Relaxed structures from a DFT study of these cases:
- the reaction C5H7O2* + H2 → Hacac + H* at a full inhibitor layer of acetylacetone (enol) (bound by Hacac + OH* → C5H7O2* + H2O; 3.0 per nm²) on hydroxylated monoclinic ZrO2(-111), with 4.5 bridging OH per nm²
- H2 adsorbed on a full inhibitor layer of acetylacetone (enol) (bound by Hacac + OH* → C5H7O2* + H2O; 3.0 per nm²) on hydroxylated monoclinic ZrO2(-111), with 4.5 bridging OH per nm²

They can include metastable forms and reference structures, such as a clean host or a free molecule. Learned potentials proposed many of the starting structures, and made any amorphous part.

A slab (C15H30O80Zr36), relaxed in r2SCAN+rVV10 with the first 45 atoms held:
161
Lattice="11.9703 0 0 -4.9808 11.1149 0 0 0 30" pbc="T T F"
H 0.136 2.003 6.001
H 6.455 5.707 6.001
H 0.808 9.414 6
H 7.439 2.711 6.131
H 1.79 6.416 6.131
H -3.862 10.115 6.135
O -0.314 2.757 6.399
O 6.005 6.461 6.4
O 0.357 10.167 6.4
O 7.946 3.331 6.665
O 2.297 7.037 6.664
O -3.355 10.739 6.665
O 10.665 0.424 7.316
O 5.014 4.129 7.315
O -0.636 7.834 7.316
O 4.149 0.677 7.63
O 8.146 0.699 7.563
Zr 9.684 2.355 7.648
O -1.501 4.382 7.631
O 2.496 4.404 7.561
Zr 4.033 6.059 7.648
O -3.155 8.109 7.562
O 4.819 8.087 7.63
Zr -1.617 9.764 7.648
Zr 3.741 2.632 8.046
Zr -1.91 6.337 8.046
Zr 4.411 10.042 8.046
Zr 6.226 0.108 8.101
Zr 0.575 3.813 8.1
Zr 6.894 7.518 8.101
O 1.751 2.014 8.175
O 8.07 5.719 8.178
O 2.42 9.424 8.178
Zr 0.501 0.4 8.405
Zr 6.821 4.106 8.405
Zr 1.17 7.811 8.405
O 5.89 2.14 8.743
O 0.24 5.845 8.743
O 6.559 9.55 8.743
O -0.659 2.231 9.026
O 5.661 5.936 9.027
O 0.01 9.641 9.027
O 8.57 3.07 9.241
O 2.919 6.775 9.241
O -2.731 10.48 9.241
O 3.805 3.028 9.988
O -1.844 6.73 9.975
O 4.475 10.443 9.979
O 6.672 0.199 10.319
O 1.035 3.897 10.32
O 7.354 7.597 10.304
O 0.247 0.321 10.548
O 6.566 4.023 10.54
O 0.907 7.731 10.542
Zr -0.087 5.735 10.843
Zr 6.226 9.448 10.842
Zr 5.54 2.047 10.872
O 4.239 0.463 11.026
O -1.407 4.164 11.004
O 4.919 7.878 10.987
Zr 6.041 6.037 11.146
Zr -0.268 2.346 11.182
Zr 2.964 7.287 11.237
Zr 0.397 9.757 11.197
Zr 8.633 3.544 11.256
Zr -2.675 10.966 11.268
O 4.107 5.455 11.438
O 9.756 1.728 11.451
O -1.552 9.136 11.455
Zr 8.417 0.15 11.565
Zr 2.806 3.865 11.597
Zr -2.873 7.565 11.552
O 1.806 1.874 11.871
O 8.11 5.565 11.871
O 2.456 9.303 11.863
O 7.312 1.995 12.088
O 1.67 5.706 12.068
O -4.001 9.4 12.084
O -1.164 6.55 12.418
O 5.184 10.274 12.435
O 4.539 2.905 12.469
O -0.185 2.891 13.2
O 6.141 6.595 13.179
O 0.486 10.297 13.215
O 3.359 7.419 13.367
O 9 3.651 13.471
O -2.31 11.05 13.467
O 8.117 0.07 13.677
O 2.48 3.793 13.704
O -3.2 7.476 13.658
O 0.852 7.63 13.94
Zr 1.559 1.781 14.001
Zr 7.887 5.455 13.985
O 0.224 0.199 14.104
O 6.561 3.915 14.114
Zr 2.199 9.174 14.053
Zr 2.049 5.851 14.243
Zr 7.714 2.075 14.264
Zr -1.087 7.045 14.348
Zr -3.586 9.48 14.263
Zr 5.248 10.739 14.368
Zr 4.573 3.349 14.49
Zr 4.982 7.31 14.649
O 5.808 1.525 14.759
Zr -1.252 3.619 14.833
O 0.177 5.293 14.831
O 6.489 8.903 14.8
Zr -0.608 11.023 14.834
O 9.787 1.588 14.928
O 4.081 5.41 14.86
O -1.548 8.982 14.927
O 3.311 1.765 15.095
O -2.339 5.494 15.078
O 4.03 9.192 15.112
O 0.49 2.54 15.673
O 1.136 9.961 15.683
O 6.707 6.174 15.761
H 2.501 7.109 15.752
O 8.107 2.993 16.24
O -3.297 10.423 16.192
H 0.89 2.924 16.457
H 1.097 9.653 16.589
O 5.037 3.748 16.653
H 11.293 0.684 16.816
O -1.274 3.929 17.013
O 4.192 0.043 17.074
H 7.775 0.394 17.083
C 6.797 6.181 17.066
H 6.338 1.377 17.218
H 8.017 7.931 17.195
H 6.327 10.05 17.182
C -3.74 11.02 17.22
H 8.864 6.393 17.293
C 8.198 2.432 17.379
C 4.881 4.604 17.547
C 6.749 11.02 17.458
C 7.336 1.239 17.63
C 7.964 6.926 17.622
H 2.927 5.29 17.844
C 5.853 5.6 17.887
C 3.507 0.521 18.023
C 2.103 0.538 18.117
C 10.258 3.587 18.147
H 3.146 3.585 18.292
C 3.601 4.575 18.334
C 9.097 2.842 18.373
H 11.469 0.148 18.487
H 7.296 0.97 18.685
H 7.949 6.977 18.709
H 4.881 1.932 18.844
H 5.859 5.918 18.923
H 1.667 0.982 19.002
C 4.283 1.086 19.187
H 0.131 3.49 19.217
C -0.845 3.973 19.318
H -0.668 5.051 19.283
H 8.948 2.446 19.369
H 3.731 4.903 19.366
H 4.981 0.329 19.55
H 3.638 1.405 20.003
H -1.284 3.706 20.277

A slab (C15H30O80Zr36), relaxed in r2SCAN+rVV10 with the first 45 atoms held:
161
Lattice="11.9703 0 0 -4.9808 11.1149 0 0 0 30" pbc="T T F"
H 0.136 2.003 6.001
H 6.455 5.707 6.001
H 0.808 9.414 6
H 7.439 2.71 6.131
H 1.79 6.416 6.131
H -3.862 10.115 6.135
O -0.314 2.757 6.399
O 6.005 6.461 6.4
O 0.357 10.167 6.4
O 7.946 3.331 6.665
O 2.297 7.037 6.664
O -3.355 10.739 6.665
O 10.665 0.424 7.316
O 5.014 4.129 7.315
O -0.636 7.834 7.316
O 4.15 0.677 7.63
O 8.146 0.699 7.563
Zr 9.684 2.355 7.648
O -1.501 4.382 7.631
O 2.496 4.404 7.561
Zr 4.033 6.059 7.648
O -3.154 8.109 7.562
O 4.819 8.087 7.63
Zr -1.617 9.764 7.648
Zr 3.741 2.632 8.046
Zr -1.91 6.337 8.046
Zr 4.411 10.042 8.046
Zr 6.226 0.108 8.101
Zr 0.575 3.813 8.1
Zr 6.894 7.518 8.101
O 1.75 2.014 8.175
O 8.07 5.719 8.178
O 2.42 9.424 8.178
Zr 0.501 0.4 8.405
Zr 6.821 4.106 8.405
Zr 1.17 7.811 8.405
O 5.89 2.14 8.743
O 0.24 5.845 8.743
O 6.559 9.55 8.743
O -0.659 2.231 9.026
O 5.661 5.936 9.027
O 0.01 9.641 9.027
O 8.57 3.07 9.241
O 2.919 6.775 9.241
O -2.731 10.48 9.241
O 3.805 3.028 9.988
O -1.844 6.73 9.975
O 4.475 10.443 9.979
O 6.672 0.199 10.319
O 1.035 3.897 10.321
O 7.353 7.597 10.304
O 0.246 0.321 10.548
O 6.566 4.023 10.54
O 0.907 7.73 10.542
Zr -0.088 5.735 10.843
Zr 6.225 9.448 10.843
Zr 5.539 2.047 10.872
O 4.239 0.463 11.027
O -1.407 4.163 11.004
O 4.918 7.878 10.987
Zr 6.041 6.037 11.145
Zr -0.268 2.346 11.182
Zr 2.964 7.286 11.237
Zr 0.397 9.756 11.198
Zr 8.632 3.544 11.257
Zr -2.675 10.967 11.268
O 4.107 5.455 11.438
O 9.756 1.728 11.451
O -1.552 9.137 11.455
Zr 8.417 0.15 11.566
Zr 2.806 3.865 11.598
Zr -2.873 7.565 11.551
O 1.806 1.874 11.871
O 8.11 5.564 11.871
O 2.456 9.302 11.862
O 7.312 1.995 12.088
O 1.67 5.706 12.069
O -4.002 9.4 12.084
O -1.165 6.55 12.418
O 5.183 10.274 12.435
O 4.539 2.905 12.469
O -0.185 2.89 13.2
O 6.141 6.595 13.178
O 0.486 10.297 13.215
O 3.359 7.419 13.368
O 8.999 3.651 13.472
O -2.31 11.051 13.467
O 8.117 0.07 13.678
O 2.48 3.793 13.704
O -3.2 7.476 13.657
O 0.852 7.63 13.939
Zr 1.559 1.781 14.001
Zr 7.887 5.455 13.985
O 0.223 0.199 14.104
O 6.561 3.914 14.115
Zr 2.199 9.174 14.052
Zr 2.049 5.851 14.245
Zr 7.714 2.075 14.266
Zr -1.088 7.046 14.347
Zr -3.587 9.481 14.263
Zr 5.247 10.74 14.368
Zr 4.573 3.349 14.49
Zr 4.984 7.31 14.649
O 5.807 1.524 14.758
Zr -1.252 3.62 14.832
O 0.175 5.292 14.831
O 6.488 8.903 14.797
Zr -0.608 11.024 14.834
O 9.786 1.588 14.927
O 4.08 5.411 14.863
O -1.548 8.982 14.927
O 3.31 1.766 15.097
O -2.34 5.494 15.078
O 4.03 9.192 15.112
O 0.49 2.539 15.673
O 1.135 9.96 15.684
O 6.713 6.176 15.758
H 2.494 7.108 15.755
O 8.098 2.982 16.247
O -3.302 10.418 16.193
H 0.897 2.926 16.452
H 1.093 9.646 16.588
O 5.043 3.753 16.655
H 11.287 0.681 16.811
O -1.285 3.922 17.009
O 4.186 0.043 17.073
H 7.768 0.377 17.09
C 6.806 6.185 17.063
H 6.332 1.364 17.221
H 8.023 7.937 17.187
H 6.321 10.048 17.183
C -3.747 11.02 17.219
H 8.874 6.401 17.289
C 8.196 2.415 17.383
C 4.885 4.614 17.543
C 6.742 11.019 17.456
C 7.33 1.225 17.635
C 7.972 6.932 17.617
H 2.932 5.307 17.791
C 5.864 5.604 17.887
C 3.5 0.529 18.018
C 2.096 0.543 18.112
C 10.265 3.559 18.143
H 3.139 3.616 18.291
C 3.596 4.605 18.313
C 9.104 2.813 18.373
H 11.461 0.15 18.485
H 7.288 0.958 18.69
H 7.958 6.986 18.703
H 4.874 1.949 18.823
H 5.873 5.919 18.924
H 1.66 0.991 18.995
C 4.275 1.107 19.176
H 0.157 3.446 19.176
C -0.819 3.922 19.307
H -0.649 5 19.295
H 3.709 4.964 19.336
H 8.965 2.406 19.366
H 4.971 0.354 19.55
H 3.629 1.437 19.987
H -1.239 3.628 20.267
